Relaxed surfaces of TlVTeO6 (P-31c)

Miller indices refer to the conventional cell with roughly a = 5.1 Å, c = 12.7 Å. A slab's termination, or an adsorbate's site, needn't be the most stable one. Unless it was free, the lattice is the bulk crystal's, which may come from another functional.

A (0001) slab (24 O, 4 Te, 4 Tl and 4 V atoms), relaxed in r2SCAN:
36
Lattice="5.1225 0 0 0 8.8724 0 0 0 26.806" pbc="T T F"
Tl 0.089 0.211 7.684
O 4.577 4.466 9.204
O 1.522 6.243 9.164
O 4.149 7.236 9.239
O 1.584 2.596 9.341
O 1.994 0.068 9.372
O 4.105 1.681 9.399
V 0.016 5.917 10.088
Te 0.009 2.978 10.345
Te 2.552 7.401 10.367
V 2.529 1.511 10.616
O 0.557 4.508 11.338
O 3.613 6.147 11.317
O 0.985 7.041 11.391
O 3.078 0.031 11.518
O 3.537 2.755 11.471
O 1.017 1.789 11.559
Tl 2.476 4.647 13.304
Tl 0.085 8.661 13.502
O 1.544 2.647 15.247
O 4.147 1.681 15.335
O 4.606 4.405 15.288
O 1.576 6.268 15.415
O 4.071 7.161 15.489
O 2.004 8.801 15.468
V 0.032 2.925 16.19
Te 0.01 5.907 16.439
Te 2.553 1.459 16.461
V 2.545 7.392 16.718
O 3.578 2.755 17.407
O 0.567 4.368 17.434
O 0.977 1.841 17.465
O 3.535 6.073 17.567
O 1.04 7.066 17.642
O 3.107 8.842 17.602
Tl 2.472 4.225 19.122

A (10-12) slab (36 O, 6 Te, 6 Tl and 6 V atoms), relaxed in r2SCAN:
54
Lattice="5.1225 0 0 0 15.1223 0 0 0 24.1248" pbc="T T F"
O 0.157 5.507 6.883
O 2.851 13.06 7.188
O 4.021 10.648 7.538
O 1.535 3.09 7.586
O 4.095 2.59 8.141
Te 0.009 4.226 8.113
O 1.588 10.103 8.206
V 2.629 11.813 8.159
Tl 2.578 7.587 8.477
Tl 5.084 14.896 8.452
O 0.984 12.37 8.834
V 2.568 3.118 9.04
O 3.539 4.782 9.011
Te 0.01 10.706 9.06
O 1.976 1.454 9.604
O 1.119 4.319 9.634
O 3.643 11.902 9.642
O 4.564 8.994 9.717
O 3.114 3.123 10.907
O 4.096 0.342 10.985
O 1.555 8.021 11.03
O 0.556 10.695 10.976
Te 2.529 1.408 11.49
V 0.027 9.085 11.58
O 1.499 14.872 11.714
O 4.185 7.406 11.772
Tl 0 4.711 12.062
Tl 2.561 12.272 12.062
O 0.938 2.017 12.352
O 3.623 9.673 12.411
V 5.096 0.337 12.544
Te 2.594 8.014 12.635
O 3.568 1.402 13.095
O 1.027 9.081 13.14
O 4.567 13.849 13.149
O 2.009 6.299 13.218
O 0.559 0.429 14.408
O 4.003 5.103 14.49
O 3.147 7.969 14.521
O 1.48 12.643 14.483
O 1.584 4.64 15.113
V 2.555 6.305 15.085
Te 5.112 13.839 15.065
O 4.138 12.175 15.291
Tl 2.544 1.836 15.648
Tl 0.039 9.649 15.673
O 3.535 14.442 15.919
Te 5.114 5.196 16.012
O 1.028 6.833 15.984
V 2.494 12.732 15.966
O 3.587 6.333 16.539
O 1.102 13.897 16.587
O 2.272 11.485 16.937
O 4.965 3.916 17.242

A (2-1-12) slab (60 O, 10 Te, 10 Tl and 10 V atoms), relaxed in r2SCAN:
90
Lattice="8.8724 0 0 0 13.2742 0 0 0 26.3742" pbc="T T F"
O 1.825 8.487 7.133
O 6.95 8.228 7.152
Tl 0.151 6.451 7.287
O 6.479 2.536 7.419
O 2.462 3.043 7.448
O 4.452 7.334 7.595
O 0.032 1.374 7.679
V 5.916 8.123 8.363
Te 3.017 8.311 8.465
V 7.446 2.045 8.566
Te 1.458 2.225 8.678
O 4.488 9.425 8.866
Tl 4.472 4.522 9.115
O 8.828 3.221 9.287
O 6.261 6.701 9.435
O 7.102 0.466 9.486
O 1.835 0.605 9.561
O 2.615 6.833 9.553
Tl 0.053 11.68 9.637
O 6.954 9.043 9.747
O 0.068 6.879 9.891
O 1.949 9.155 9.907
O 4.37 0.535 9.974
O 6.33 2.735 10.058
O 2.545 2.828 10.24
Te 7.391 7.528 10.812
Te 5.931 1.083 10.911
V 1.505 7.735 10.944
V 2.99 1.282 11.068
O 0.028 8.397 11.742
Tl 4.479 10.483 11.652
O 1.709 6.039 11.829
O 6.183 12.654 11.812
O 2.721 12.766 11.761
O 7.17 5.931 11.875
O 4.445 1.827 11.99
Tl 8.846 3.819 11.976
O 4.493 5.763 12.225
O 6.176 8.095 12.206
O 2.739 8.179 12.222
O 8.85 12.507 12.156
O 7.14 1.514 12.371
O 1.743 1.61 12.398
Te 2.984 6.496 13.187
V 5.923 6.496 13.187
Te 1.495 13.133 13.187
V 7.385 13.133 13.187
O 1.743 11.383 13.977
O 7.14 11.479 14.003
O 4.493 7.23 14.149
O 8.85 0.486 14.218
O 2.739 4.814 14.152
O 6.176 4.898 14.169
Tl 8.846 9.174 14.398
O 4.445 11.166 14.384
O 1.709 6.954 14.545
O 7.17 7.062 14.499
O 2.721 0.227 14.613
O 6.183 0.339 14.562
O 0.028 4.595 14.633
Tl 4.479 2.51 14.722
V 2.99 11.711 15.306
V 1.505 5.258 15.43
Te 5.931 11.91 15.463
Te 7.391 5.465 15.562
O 2.545 10.164 16.134
O 6.33 10.258 16.316
O 4.37 12.458 16.4
O 1.949 3.837 16.467
O 0.068 6.114 16.483
O 6.954 3.95 16.627
Tl 0.053 1.313 16.738
O 2.615 6.159 16.822
O 1.835 12.387 16.813
O 6.261 6.292 16.939
O 7.102 12.526 16.888
O 8.828 9.772 17.088
Tl 4.472 8.47 17.259
O 4.488 3.568 17.508
Te 1.458 10.767 17.697
V 7.446 10.948 17.808
Te 3.017 4.681 17.909
V 5.916 4.87 18.012
O 0.032 11.618 18.695
O 4.452 5.659 18.779
O 2.462 9.949 18.926
O 6.479 10.457 18.955
Tl 0.151 6.542 19.087
O 1.825 4.506 19.241
O 6.95 4.764 19.223

A (11-22) slab (60 O, 10 Te, 10 Tl and 10 V atoms), relaxed in r2SCAN:
90
Lattice="8.8724 0 0 0 13.2742 0 0 0 26.3742" pbc="T T F"
O 1.888 9.948 7.156
Tl 8.749 13.205 7.494
O 6.663 2.436 7.639
O 6.871 9.508 7.608
O 2.51 2.263 7.725
O 0.057 4.353 8.114
O 4.492 11.599 8.168
O 4.385 9.173 8.503
Te 2.969 10.51 8.45
V 5.864 10.217 8.595
V 7.418 3.389 8.665
Te 1.461 3.243 8.792
O 6.243 4.754 8.978
O 7.009 11.844 8.961
O 1.887 12.1 9.013
O 8.848 2.066 9.056
O 2.558 4.881 9.055
Tl 4.497 0.956 9.443
Tl 8.783 7.7 9.751
O 2.539 10.107 10.249
O 6.246 9.937 10.36
O 7.104 3.12 10.532
O 1.882 3.181 10.627
O 0.055 10.352 10.628
V 1.487 11.691 10.74
V 2.963 4.841 10.784
Te 7.384 11.467 10.785
O 4.382 3.484 10.858
Te 5.923 4.595 10.879
O 4.432 5.884 10.858
O 0.023 12.733 10.888
O 7.169 6.015 11.298
O 1.699 6.099 11.264
O 2.758 12.916 11.318
O 6.16 12.847 11.356
Tl 4.304 8.603 12.022
Tl 0.041 1.976 12.226
O 1.755 11.112 12.549
O 2.7 4.427 12.693
O 7.141 11.088 12.668
O 6.177 4.416 12.802
O 8.817 6.995 13.132
O 4.5 11.222 13.058
O 8.817 4.584 13.242
Te 1.467 5.789 13.187
V 7.363 5.789 13.187
Te 2.997 12.427 13.187
V 5.942 12.427 13.187
O 4.5 0.357 13.316
O 6.177 7.163 13.572
O 7.141 0.491 13.706
O 2.7 7.152 13.681
O 1.755 0.467 13.825
Tl 0.041 9.603 14.148
Tl 4.304 2.976 14.353
O 6.16 12.006 15.018
O 1.699 5.48 15.11
O 7.169 5.564 15.076
O 2.758 11.937 15.057
O 4.432 5.695 15.516
Te 5.923 6.984 15.495
O 4.382 8.095 15.517
O 0.023 12.12 15.486
Te 7.384 0.112 15.589
V 2.963 6.738 15.59
V 1.487 13.162 15.634
O 0.055 1.227 15.747
O 1.882 8.398 15.748
O 7.104 8.459 15.843
O 6.246 1.642 16.015
O 2.539 1.472 16.125
Tl 8.783 3.879 16.623
Tl 4.497 10.623 16.931
O 2.558 6.698 17.319
O 8.848 9.513 17.319
O 6.243 6.825 17.396
O 1.887 12.753 17.361
O 7.009 13.009 17.413
Te 1.461 8.336 17.582
V 7.418 8.19 17.71
V 5.864 1.362 17.779
Te 2.969 1.069 17.924
O 4.385 2.406 17.872
O 4.492 13.254 18.207
O 0.057 7.226 18.26
O 2.51 9.316 18.65
O 6.663 9.143 18.735
O 6.871 2.071 18.766
Tl 8.749 11.648 18.88
O 1.888 1.631 19.218

A (11-23) slab (60 O, 10 Te, 10 Tl and 10 V atoms), relaxed in r2SCAN with the first 36 atoms held:
90
Lattice="8.8724 0 0 -4.4362 14.457 0 0 0 25.1712" pbc="T T F"
O 1.732 11.761 10.534
O -1.764 11.791 10.581
O -4.404 14.426 10.727
V -2.957 13.225 10.84
Te 2.957 13.225 10.84
O 4.468 12.024 10.953
O 2.672 0.202 11.099
O 6.169 0.232 11.146
Tl 0 2.723 11.383
O 2.704 5.213 11.619
O 6.2 5.243 11.666
O -0.032 7.878 11.812
V -1.479 6.677 11.925
Te 1.479 6.677 11.925
O -0.032 5.476 12.038
O 2.704 8.141 12.231
O 6.2 8.111 12.184
Tl 0 10.632 12.467
O -2.704 13.123 12.704
O 2.672 13.152 12.751
O 4.468 1.33 12.897
Te 2.957 0.129 13.01
V 5.915 0.129 13.01
O 0.032 13.385 13.123
O 1.732 1.593 13.316
O 7.108 1.564 13.269
Tl 4.436 4.084 13.552
O -1.732 6.575 13.789
O 1.764 6.604 13.835
O 4.404 9.239 13.981
V 2.957 8.038 14.094
Te 5.915 8.038 14.094
O 4.404 6.838 14.208
O -1.732 9.502 14.4
O 1.764 9.473 14.354
Tl 4.436 11.993 14.637
O 2.623 2.762 6.861
O 6.409 2.693 7.062
O 0.012 4.802 7.159
Te 1.46 3.76 7.782
O 2.349 10.878 7.767
V 7.421 3.615 7.86
O 6.397 5.282 7.919
O -2.549 10.657 7.888
O 2.547 5.425 7.971
O -0.034 12.856 7.968
O 0.001 2.526 8.081
Tl -0.095 7.701 8.157
V 1.488 11.878 8.642
Tl 4.299 1.462 8.672
Te -1.435 11.794 8.719
O 2.652 13.272 8.931
O 0.055 10.629 9.034
O -2.598 13.344 9.01
O 1.867 3.792 9.627
O 7.062 3.673 9.656
Te 5.933 5.263 9.748
V 2.979 5.426 9.69
O 4.436 6.523 9.661
O 4.394 4.127 9.796
Tl 4.528 9.48 9.787
O 1.705 6.779 10.01
O -1.71 6.756 10.063
O 2.718 0.063 14.935
O 6.147 0.079 14.929
O 0.018 2.721 15.084
V 1.454 1.454 15.199
Te 7.363 1.572 15.174
O 2.513 3.116 15.215
O 0.008 0.338 15.294
O 6.204 3.096 15.347
Tl 0.028 5.425 15.72
O 2.607 7.879 15.965
O 6.209 7.957 16.009
O -0.04 10.66 15.966
Te 1.439 9.43 16.232
V -1.473 9.464 16.235
O 4.455 4.332 16.656
Tl 0.02 13.459 16.663
O 1.907 1.539 16.942
O -0.008 8.356 16.854
O 7.033 1.629 17.077
Te 2.959 3.203 17.053
O -2.388 10.38 17.143
V 5.886 3.066 17.215
O 2.471 10.436 17.281
Tl 4.425 6.768 17.61
O 4.363 2.18 17.868
O 1.913 4.308 17.989
O 6.655 4.12 18.112
